Relaxed structures: Fm-3m RbF(100) on C2221 BaNb2O6(021)

6 cells of RbF(100) on 1 of BaNb2O6(021), with [01-1] along [100]; the film is strained by +1.0% and −2.0% in the plane and +0.5% along its normal. The learned potential PET-MAD placed the film on the substrate, for up to three pairs of terminations. DFT then relaxed up to 6 Å on each side of the interface, with the rest of the substrate held and the rest of the film rigid, and the same atoms of each slab alone.

The interface (16 Ba, 42 F, 32 Nb, 96 O and 42 Rb atoms), relaxed in r2SCAN+rVV10:
228
Lattice="7.7481 0 0 -3.8741 11.9725 0 0 0 53.76" pbc="T T F"
O 5.537 0.828 6.868
O -2.101 6.919 7.08
O 2.097 7.098 7.175
Ba 3.909 8.933 7.311
Ba 3.977 2.82 7.811
O -3.701 11.83 8.057
Nb 6.024 0.117 8.415
O 1.816 10.146 8.471
O -1.725 10.056 8.61
O 3.718 0.358 8.681
Nb -1.945 6.274 8.721
O -0.006 6.034 8.818
Nb 1.875 6.394 8.792
Nb 1.922 0.054 8.996
O 5.492 4.417 9.082
O 3.922 6.634 9.143
O 2.305 4.535 9.185
O 1.598 1.937 9.293
O 6.097 1.84 9.368
O 3.921 9.239 10.042
O -1.617 7.484 10.325
O 1.68 7.598 10.289
Nb -1.954 9.358 10.397
Nb 1.857 9.671 10.41
O 3.867 2.821 10.642
O 2.165 11.517 10.634
Nb 6.012 3.237 10.66
Nb 2.042 3.261 10.678
O 0.015 3.798 10.722
O 0.011 9.773 10.81
O -2.111 11.516 10.759
Ba 3.848 6.767 11.837
O 1.715 2.061 12.22
O 6.068 2.053 12.228
O 2.195 4.577 12.236
O 5.56 4.559 12.197
Ba 3.932 0.357 12.3
Ba 0.003 6.324 12.296
O -2.389 9.375 12.282
O 2.424 9.407 12.289
Ba 0 0.072 12.804
O -0.004 8.934 13.681
O 3.878 2.875 13.805
Nb 2.086 3.34 13.807
Nb 5.936 3.406 13.782
O -0.008 3.86 13.811
O -2.19 7.15 13.817
O 2.186 7.163 13.791
Nb 1.788 9.159 14.088
Nb -2.062 9.168 14.159
O -1.646 11.094 14.397
O 1.646 11.099 14.4
O 3.882 9.411 14.543
O 1.457 1.831 14.88
O 6.247 1.831 14.88
O 0.008 6.224 15.217
O 2.228 4.54 15.363
O 5.52 4.535 15.361
Nb 1.812 6.466 15.601
Nb -2.085 6.476 15.672
O 1.685 8.485 15.943
O 3.866 11.775 15.949
Nb 2.085 0.322 15.953
Nb 5.936 0.256 15.978
O 3.879 0.787 15.956
O -1.688 8.472 15.969
O 3.87 6.7 16.079
Ba 0 3.59 16.956
O -1.685 10.987 17.431
Ba 3.874 3.241 17.542
O -1.457 6.254 17.51
O 1.501 6.254 17.51
Ba 3.874 9.266 17.477
O 1.688 10.97 17.455
O 1.688 1.537 17.565
O 6.064 1.52 17.588
Ba 0 8.918 18.063
O 3.87 5.807 18.94
Nb 2.062 0.279 19.041
Nb 5.96 0.213 19.066
O 3.866 0.733 19.07
O 1.685 4.023 19.076
O 6.06 4.036 19.05
O 3.878 11.72 19.064
Nb 5.663 6.032 19.348
Nb 1.812 6.041 19.418
O -2.228 7.973 19.659
O 2.228 7.968 19.656
O 0.008 6.284 19.803
O -1.502 10.677 20.139
O 1.457 10.677 20.139
O 3.882 3.097 20.476
O 1.646 1.408 20.62
O 6.102 1.413 20.623
Nb 1.788 3.349 20.931
Nb 5.686 3.339 20.86
O 2.186 5.345 21.228
O 5.558 5.358 21.202
O -0.008 8.648 21.208
Nb -1.812 9.101 21.237
Nb 2.085 9.168 21.212
O 3.878 9.633 21.215
O -0.004 3.573 21.338
Ba 3.874 0.463 22.215
Ba -0.006 6.16 22.694
O 2.203 7.909 22.747
O 2.414 3.143 22.768
O 5.365 3.211 22.752
O -2.181 7.879 22.782
O -1.675 10.409 22.817
O 1.698 10.438 22.793
Ba -0.003 0.127 22.867
Ba 3.88 5.722 23.253
O -0.002 2.722 24.192
O 5.557 0.993 24.338
O 0.033 8.616 24.292
Nb -1.738 9.138 24.335
Nb 2.038 9.248 24.323
O 2.192 0.976 24.364
O 3.877 9.629 24.355
Nb 5.665 2.849 24.65
Nb 1.779 2.979 24.606
O 1.604 4.954 24.842
O 6.159 4.9 24.862
O 3.867 3.259 25.018
O -1.576 10.518 25.704
O 1.621 10.553 25.684
O -2.272 7.881 25.753
O 2.292 7.907 25.77
O 0.055 0.133 25.994
O 3.871 5.804 26.142
Nb 1.905 0.393 26.185
Nb -1.919 6.045 26.335
Nb 1.867 6.127 26.372
Nb 5.716 0.362 26.503
O 6.025 2.327 26.529
O 1.692 2.371 26.467
O -0.007 6.575 26.524
O 3.824 0.619 26.866
Ba 3.934 9.477 27.228
Ba 3.821 3.4 27.878
O 5.778 5.332 28.003
O 1.969 5.379 28.012
Rb 0.059 9.637 28.049
O 2.314 11.789 28.146
F -2.266 11.756 28.172
Rb -0.073 2.751 28.72
F 2.335 8.276 28.855
F -2.317 8.527 29.182
Rb -0.038 6.588 29.572
F 5.29 2.921 29.926
F 2.276 3.031 29.941
Rb 3.873 6.338 29.906
Rb 3.731 0.701 30.049
Rb 3.519 10.498 30.316
F 0.969 10.325 30.664
F -0.409 5.975 32.262
Rb 1.586 3.836 32.516
Rb 5.405 3.777 32.517
F 3.412 6.023 32.603
Rb 1.401 8.163 32.607
F -0.41 1.844 32.854
F 3.493 1.799 32.851
Rb -2.329 7.903 32.862
F 3.532 9.896 32.895
Rb 1.489 11.821 32.944
Rb -2.343 11.953 32.973
F -0.618 9.921 33.075
Rb -0.412 1.927 35.625
Rb 3.462 1.927 35.625
F 1.524 3.922 35.625
F 5.399 3.922 35.625
Rb -0.413 5.918 35.625
Rb 3.462 5.918 35.625
F -2.35 7.913 35.625
F 1.524 7.913 35.625
Rb -0.413 9.909 35.625
Rb 3.462 9.909 35.625
F -2.35 11.904 35.625
F 1.525 11.904 35.625
F -0.412 1.927 38.432
F 3.462 1.927 38.432
Rb 1.524 3.922 38.432
Rb 5.399 3.922 38.432
F -0.413 5.918 38.432
F 3.462 5.918 38.432
Rb -2.35 7.913 38.432
Rb 1.524 7.913 38.432
F -0.413 9.909 38.432
F 3.462 9.909 38.432
Rb -2.35 11.904 38.432
Rb 1.525 11.904 38.432
Rb -0.412 1.927 41.24
Rb 3.462 1.927 41.24
F 1.524 3.922 41.24
F 5.399 3.922 41.24
Rb -0.413 5.918 41.24
Rb 3.462 5.918 41.24
F -2.35 7.913 41.24
F 1.524 7.913 41.24
Rb -0.413 9.909 41.24
Rb 3.462 9.909 41.24
F -2.35 11.904 41.24
F 1.525 11.904 41.24
Rb 1.533 3.93 44.042
Rb 5.407 3.93 44.042
Rb -2.341 7.921 44.042
Rb 1.533 7.921 44.042
Rb -2.341 11.912 44.042
Rb 1.533 11.912 44.042
F -0.409 1.933 44.076
F 3.465 1.933 44.076
F -0.409 5.924 44.076
F 3.465 5.924 44.076
F -0.409 9.915 44.076
F 3.465 9.915 44.076
F 1.524 3.923 46.802
F 5.398 3.923 46.802
F -2.35 7.914 46.802
F 1.524 7.914 46.802
F -2.35 11.905 46.802
F 1.524 11.905 46.802
Rb -0.413 1.928 46.858
Rb 3.461 1.928 46.858
Rb -0.413 5.919 46.858
Rb 3.461 5.919 46.858
Rb -0.413 9.91 46.858
Rb 3.461 9.91 46.858

The strained slab of Fm-3m RbF(100) alone (42 F and 42 Rb atoms), relaxed in r2SCAN+rVV10:
84
Lattice="7.7481 0 0 -3.8741 11.9725 0 0 0 30.24" pbc="T T F"
Rb -0.41 1.957 6.693
Rb 3.464 1.957 6.693
F 1.527 3.952 6.75
F 5.401 3.952 6.75
Rb -0.41 5.948 6.693
Rb 3.465 5.948 6.693
F -2.347 7.943 6.75
F 1.527 7.943 6.75
Rb -0.41 9.939 6.693
Rb 3.465 9.939 6.693
F -2.347 11.934 6.75
F 1.527 11.934 6.75
F -0.41 1.958 9.482
F 3.464 1.958 9.482
Rb 1.528 3.952 9.513
Rb 5.402 3.952 9.513
F -0.41 5.949 9.482
F 3.464 5.949 9.482
Rb -2.347 7.943 9.513
Rb 1.528 7.943 9.513
F -0.41 9.94 9.482
F 3.464 9.94 9.482
Rb -2.347 11.934 9.513
Rb 1.528 11.934 9.513
Rb -0.409 1.956 12.314
Rb 3.465 1.956 12.314
F 1.528 3.951 12.314
F 5.402 3.951 12.314
Rb -0.409 5.947 12.314
Rb 3.465 5.947 12.314
F -2.346 7.942 12.314
F 1.528 7.942 12.314
Rb -0.409 9.938 12.314
Rb 3.465 9.938 12.314
F -2.346 11.933 12.314
F 1.528 11.933 12.314
F -0.409 1.956 15.121
F 3.465 1.956 15.121
Rb 1.528 3.951 15.121
Rb 5.402 3.951 15.121
F -0.409 5.947 15.121
F 3.465 5.947 15.121
Rb -2.346 7.942 15.121
Rb 1.528 7.942 15.121
F -0.409 9.938 15.121
F 3.465 9.938 15.121
Rb -2.346 11.933 15.121
Rb 1.528 11.933 15.121
Rb -0.409 1.956 17.928
Rb 3.465 1.956 17.928
F 1.528 3.951 17.928
F 5.402 3.951 17.928
Rb -0.409 5.947 17.928
Rb 3.465 5.947 17.928
F -2.346 7.942 17.928
F 1.528 7.942 17.928
Rb -0.409 9.938 17.928
Rb 3.465 9.938 17.928
F -2.346 11.933 17.928
F 1.528 11.933 17.928
Rb 1.537 3.959 20.731
Rb 5.411 3.959 20.731
Rb -2.338 7.95 20.731
Rb 1.537 7.95 20.731
Rb -2.338 11.941 20.731
Rb 1.536 11.941 20.731
F -0.406 1.962 20.764
F 3.468 1.962 20.764
F -0.406 5.953 20.764
F 3.468 5.953 20.764
F -0.406 9.944 20.764
F 3.468 9.944 20.764
Rb -0.409 1.958 23.547
Rb 3.465 1.958 23.547
F 1.528 3.952 23.491
F 5.402 3.952 23.491
Rb -0.409 5.948 23.547
Rb 3.465 5.948 23.547
F -2.347 7.943 23.491
F 1.527 7.943 23.491
Rb -0.409 9.939 23.547
Rb 3.465 9.939 23.547
F -2.347 11.934 23.491
F 1.527 11.934 23.491
